Relaxed structures from a DFT study of these cases, among others:
- a parallel bilayer of PtS2 in AbC AbC stacking; sites lettered from the bottom, anions in capitals
- a parallel bilayer of PtS2 in AbC BcA stacking; sites lettered from the bottom, anions in capitals
- a parallel bilayer of PtS2 midway between AbC AbC and AbC BcA stacking; sites lettered from the bottom, anions in capitals
- a parallel bilayer of PtS2 in AbC CaB stacking; sites lettered from the bottom, anions in capitals
- a parallel bilayer of PtS2 sliding from AbC AbC to AbC BcA stacking; sites lettered from the bottom, anions in capitals
- a parallel bilayer of PtS2 with its upper layer shifted 1/6 of the cell's long diagonal from AbC CaB stacking; sites lettered from the bottom, anions in capitals
- a parallel bilayer of PtS2 with its upper layer shifted 5/12 of the cell's long diagonal from AbC CaB stacking; sites lettered from the bottom, anions in capitals
- a parallel bilayer of PtS2 with its upper layer shifted 7/12 of the cell's long diagonal from AbC CaB stacking; sites lettered from the bottom, anions in capitals

They can include metastable forms, forms that only their symmetry keeps from distorting, and reference structures, such as a clean host or a free molecule. Many lattices were held, and may come from another functional.

A free-standing sheet (2 Pt and 4 S atoms), relaxed in r2SCAN+rVV10:
6
Lattice="3.0547 -1.7636 0 3.0547 1.7636 0 0 0 23" pbc="T T F"
S 0 0 7.144
Pt 2.036 0 8.392
S 4.073 0 9.64
S 4.073 0 13.36
Pt 0 0 14.608
S 2.036 0 15.856

A free-standing sheet (2 Pt and 4 S atoms), relaxed in r2SCAN+rVV10 with the layers' lateral shift held:
6
Lattice="3.0547 -1.7636 0 3.0547 1.7636 0 0 0 23" pbc="T T F"
S 0.001 0 7.3
Pt 2.039 0 8.549
S 4.07 0 9.795
S 5.095 0 13.205
Pt 1.016 0 14.451
S 3.053 0 15.7

A free-standing sheet (2 Pt and 4 S atoms), relaxed in r2SCAN+rVV10:
6
Lattice="3.0547 -1.7636 0 3.0547 1.7636 0 0 0 23" pbc="T T F"
S 0 0 7.622
Pt 2.036 0 8.876
S 4.073 0 10.114
S 0 0 12.886
Pt 2.036 0 14.124
S 4.073 0 15.378

A free-standing sheet (2 Pt and 4 S atoms), relaxed in r2SCAN+rVV10 with the layers' lateral shift held:
6
Lattice="3.0547 -1.7636 0 3.0547 1.7636 0 0 0 23" pbc="T T F"
S 6.109 0 7.534
Pt 2.034 0 8.785
S 4.076 0 10.027
S 0.506 0 12.973
Pt 2.548 0 14.215
S 4.583 0 15.466

A free-standing sheet (2 Pt and 4 S atoms), relaxed in r2SCAN+rVV10 with the layers' lateral shift held:
6
Lattice="3.0547 -1.7636 0 3.0547 1.7636 0 0 0 23" pbc="T T F"
S 0 0 7.457
Pt 2.035 0 8.707
S 4.075 0 9.952
S 1.017 0 13.048
Pt 3.056 0 14.293
S 5.091 0 15.543

A free-standing sheet (2 Pt and 4 S atoms), relaxed in r2SCAN+rVV10 with the layers' lateral shift held:
6
Lattice="3.0547 -1.7636 0 3.0547 1.7636 0 0 0 23" pbc="T T F"
S 0 0 7.454
Pt 2.036 0 8.703
S 4.073 0 9.949
S 1.527 0 13.051
Pt 3.564 0 14.297
S 5.6 0 15.546

A free-standing sheet (2 Pt and 4 S atoms), relaxed in r2SCAN+rVV10:
6
Lattice="3.0547 -1.7636 0 3.0547 1.7636 0 0 0 23" pbc="T T F"
S 0 0 7.472
Pt 2.036 0 8.721
S 4.073 0 9.967
S 2.036 0 13.033
Pt 4.073 0 14.279
S 0 0 15.528

A free-standing sheet (2 Pt and 4 S atoms), relaxed in r2SCAN+rVV10 with the layers' lateral shift held:
6
Lattice="3.0547 -1.7636 0 3.0547 1.7636 0 0 0 23" pbc="T T F"
S 6.108 0 7.294
Pt 2.035 0 8.543
S 4.076 0 9.79
S 3.052 0 13.21
Pt 5.092 0 14.457
S 1.02 0 15.706

A free-standing sheet (2 Pt and 4 S atoms), relaxed in rev-vdW-DF2:
6
Lattice="3.0714 -1.7733 0 3.0714 1.7733 0 0 0 23" pbc="T T F"
S 0 0 7.19
Pt 2.048 0 8.44
S 4.095 0 9.69
S 4.095 0 13.31
Pt 0 0 14.56
S 2.048 0 15.81

A free-standing sheet (2 Pt and 4 S atoms), relaxed in rev-vdW-DF2 with the layers' lateral shift held:
6
Lattice="3.0714 -1.7733 0 3.0714 1.7733 0 0 0 23" pbc="T T F"
S 0.001 0 7.35
Pt 2.05 0 8.601
S 4.091 0 9.849
S 5.123 0 13.151
Pt 1.021 0 14.399
S 3.07 0 15.65

A free-standing sheet (2 Pt and 4 S atoms), relaxed in rev-vdW-DF2:
6
Lattice="3.0714 -1.7733 0 3.0714 1.7733 0 0 0 23" pbc="T T F"
S 0 0 7.74
Pt 2.048 0 8.999
S 4.095 0 10.235
S 0 0 12.765
Pt 2.048 0 14.001
S 4.095 0 15.26

A free-standing sheet (2 Pt and 4 S atoms), relaxed in rev-vdW-DF2 with the layers' lateral shift held:
6
Lattice="3.0714 -1.7733 0 3.0714 1.7733 0 0 0 23" pbc="T T F"
S 6.141 0 7.62
Pt 2.044 0 8.876
S 4.1 0 10.117
S 0.507 0 12.883
Pt 2.563 0 14.124
S 4.609 0 15.38

A free-standing sheet (2 Pt and 4 S atoms), relaxed in rev-vdW-DF2 with the layers' lateral shift held:
6
Lattice="3.0714 -1.7733 0 3.0714 1.7733 0 0 0 23" pbc="T T F"
S 6.142 0 7.509
Pt 2.046 0 8.762
S 4.098 0 10.008
S 1.021 0 12.992
Pt 3.073 0 14.238
S 5.12 0 15.491

A free-standing sheet (2 Pt and 4 S atoms), relaxed in rev-vdW-DF2 with the layers' lateral shift held:
6
Lattice="3.0714 -1.7733 0 3.0714 1.7733 0 0 0 23" pbc="T T F"
S 0 0 7.49
Pt 2.047 0 8.742
S 4.096 0 9.99
S 1.535 0 13.01
Pt 3.584 0 14.258
S 5.631 0 15.51

A free-standing sheet (2 Pt and 4 S atoms), relaxed in rev-vdW-DF2:
6
Lattice="3.0714 -1.7733 0 3.0714 1.7733 0 0 0 23" pbc="T T F"
S 0 0 7.503
Pt 2.048 0 8.755
S 4.095 0 10.004
S 2.048 0 12.996
Pt 4.095 0 14.245
S 0 0 15.497

A free-standing sheet (2 Pt and 4 S atoms), relaxed in rev-vdW-DF2 with the layers' lateral shift held:
6
Lattice="3.0714 -1.7733 0 3.0714 1.7733 0 0 0 23" pbc="T T F"
S 6.142 0 7.333
Pt 2.046 0 8.583
S 4.098 0 9.832
S 3.069 0 13.168
Pt 5.121 0 14.417
S 1.025 0 15.667

A free-standing sheet (2 Pt and 4 S atoms), relaxed in optB86b-vdW:
6
Lattice="3.0691 -1.7719 0 3.0691 1.7719 0 0 0 23" pbc="T T F"
S 0 0 7.19
Pt 2.046 0 8.44
S 4.092 0 9.691
S 4.092 0 13.309
Pt 0 0 14.56
S 2.046 0 15.81

A free-standing sheet (2 Pt and 4 S atoms), relaxed in optB86b-vdW with the layers' lateral shift held:
6
Lattice="3.0691 -1.7719 0 3.0691 1.7719 0 0 0 23" pbc="T T F"
S 0.001 0 7.347
Pt 2.049 0 8.598
S 4.088 0 9.847
S 5.119 0 13.153
Pt 1.02 0 14.402
S 3.068 0 15.653

A free-standing sheet (2 Pt and 4 S atoms), relaxed in optB86b-vdW:
6
Lattice="3.0691 -1.7719 0 3.0691 1.7719 0 0 0 23" pbc="T T F"
S 0 0 7.727
Pt 2.046 0 8.986
S 4.092 0 10.224
S 0 0 12.776
Pt 2.046 0 14.014
S 4.092 0 15.273

A free-standing sheet (2 Pt and 4 S atoms), relaxed in optB86b-vdW with the layers' lateral shift held:
6
Lattice="3.0691 -1.7719 0 3.0691 1.7719 0 0 0 23" pbc="T T F"
S 6.137 0 7.608
Pt 2.043 0 8.864
S 4.097 0 10.107
S 0.507 0 12.893
Pt 2.561 0 14.136
S 4.605 0 15.392

A free-standing sheet (2 Pt and 4 S atoms), relaxed in optB86b-vdW with the layers' lateral shift held:
6
Lattice="3.0691 -1.7719 0 3.0691 1.7719 0 0 0 23" pbc="T T F"
S -0.001 0 7.503
Pt 2.044 0 8.756
S 4.095 0 10.003
S 1.021 0 12.997
Pt 3.071 0 14.244
S 5.116 0 15.497

A free-standing sheet (2 Pt and 4 S atoms), relaxed in optB86b-vdW with the layers' lateral shift held:
6
Lattice="3.0691 -1.7719 0 3.0691 1.7719 0 0 0 23" pbc="T T F"
S 0 0 7.484
Pt 2.046 0 8.736
S 4.092 0 9.985
S 1.534 0 13.015
Pt 3.581 0 14.264
S 5.627 0 15.516

A free-standing sheet (2 Pt and 4 S atoms), relaxed in optB86b-vdW:
6
Lattice="3.0691 -1.7719 0 3.0691 1.7719 0 0 0 23" pbc="T T F"
S 0 0 7.499
Pt 2.046 0 8.751
S 4.092 0 10.001
S 2.046 0 12.999
Pt 4.092 0 14.249
S 0 0 15.501

A free-standing sheet (2 Pt and 4 S atoms), relaxed in optB86b-vdW with the layers' lateral shift held:
6
Lattice="3.0691 -1.7719 0 3.0691 1.7719 0 0 0 23" pbc="T T F"
S 6.137 0 7.329
Pt 2.045 0 8.58
S 4.095 0 9.83
S 3.066 0 13.17
Pt 5.117 0 14.42
S 1.024 0 15.671

A free-standing sheet (2 Pt and 4 S atoms), relaxed in LDA:
6
Lattice="3.0472 -1.7593 0 3.0472 1.7593 0 0 0 23" pbc="T T F"
S 0 0 7.269
Pt 2.031 0 8.485
S 4.063 0 9.703
S 4.063 0 13.297
Pt 0 0 14.515
S 2.031 0 15.731

A free-standing sheet (2 Pt and 4 S atoms), relaxed in LDA with the layers' lateral shift held:
6
Lattice="3.0472 -1.7593 0 3.0472 1.7593 0 0 0 23" pbc="T T F"
S 0.001 0 7.453
Pt 2.034 0 8.67
S 4.06 0 9.886
S 5.082 0 13.114
Pt 1.013 0 14.33
S 3.047 0 15.547

A free-standing sheet (2 Pt and 4 S atoms), relaxed in LDA:
6
Lattice="3.0472 -1.7593 0 3.0472 1.7593 0 0 0 23" pbc="T T F"
S 0 0 7.964
Pt 2.031 0 9.195
S 4.063 0 10.397
S 0 0 12.603
Pt 2.031 0 13.805
S 4.063 0 15.036

A free-standing sheet (2 Pt and 4 S atoms), relaxed in LDA with the layers' lateral shift held:
6
Lattice="3.0472 -1.7593 0 3.0472 1.7593 0 0 0 23" pbc="T T F"
S 6.092 0 7.821
Pt 2.026 0 9.047
S 4.07 0 10.254
S 0.5 0 12.746
Pt 2.545 0 13.953
S 4.573 0 15.179

A free-standing sheet (2 Pt and 4 S atoms), relaxed in LDA with the layers' lateral shift held:
6
Lattice="3.0472 -1.7593 0 3.0472 1.7593 0 0 0 23" pbc="T T F"
S 6.094 0 7.643
Pt 2.029 0 8.863
S 4.066 0 10.077
S 1.013 0 12.923
Pt 3.05 0 14.137
S 5.079 0 15.357

A free-standing sheet (2 Pt and 4 S atoms), relaxed in LDA with the layers' lateral shift held:
6
Lattice="3.0472 -1.7593 0 3.0472 1.7593 0 0 0 23" pbc="T T F"
S 0 0 7.604
Pt 2.031 0 8.823
S 4.064 0 10.039
S 1.523 0 12.961
Pt 3.556 0 14.177
S 5.587 0 15.396

A free-standing sheet (2 Pt and 4 S atoms), relaxed in LDA:
6
Lattice="3.0472 -1.7593 0 3.0472 1.7593 0 0 0 23" pbc="T T F"
S 0 0 7.615
Pt 2.031 0 8.834
S 4.063 0 10.051
S 2.031 0 12.949
Pt 4.063 0 14.166
S 0 0 15.385

A free-standing sheet (2 Pt and 4 S atoms), relaxed in LDA with the layers' lateral shift held:
6
Lattice="3.0472 -1.7593 0 3.0472 1.7593 0 0 0 23" pbc="T T F"
S 0 0 7.428
Pt 2.03 0 8.645
S 4.065 0 9.862
S 3.045 0 13.138
Pt 5.08 0 14.355
S 1.016 0 15.572

A free-standing sheet (2 Pt and 4 S atoms), relaxed in r2SCAN+rVV10 with the layers' lateral shift held:
6
Lattice="3.0547 -1.7636 0 3.0547 1.7636 0 0 0 23" pbc="T T F"
S 3.055 1.762 7.385
Pt 2.036 -0.002 8.634
S 4.074 0.003 9.88
S 1.017 0.438 13.12
Pt 3.056 0.443 14.366
S 5.091 0.442 15.615
